Relaxed surfaces of CsBaTaO4 (P4/nmm)

Miller indices refer to the conventional cell with roughly a = 4.1 Å, c = 14.5 Å. A slab's termination, or an adsorbate's site, needn't be the most stable one. Unless it was free, the lattice is the bulk crystal's, which may come from another functional.

A (001) slab (4 Ba, 4 Cs, 16 O and 4 Ta atoms), relaxed in r2SCAN+rVV10 with the first 14 atoms held:
28
Lattice="4.0419 0 0 0 4.0419 0 0 0 42.7663" pbc="T T F"
O 3.031 3.031 15.441
Ba 1.01 1.01 15.487
O 3.031 1.01 17.408
O 1.01 3.031 17.408
Ta 3.031 3.031 17.553
O 3.031 3.031 19.404
Cs 1.01 1.01 20.036
Cs 3.031 3.031 22.73
O 1.01 1.01 23.362
Ta 1.01 1.01 25.214
O 3.031 1.01 25.358
O 1.01 3.031 25.358
O 1.01 1.01 27.325
Ba 3.031 3.031 27.279
Cs 3.031 3.031 8.169
O 1.01 1.01 8.82
Ta 1.01 1.01 10.669
O 3.031 1.01 10.816
O 1.01 3.031 10.816
Ba 3.031 3.031 12.739
O 1.01 1.01 12.784
Ba 1.01 1.01 30.027
O 3.031 3.031 29.982
O 3.031 1.01 31.951
O 1.01 3.031 31.951
Ta 3.031 3.031 32.097
O 3.031 3.031 33.946
Cs 1.01 1.01 34.597
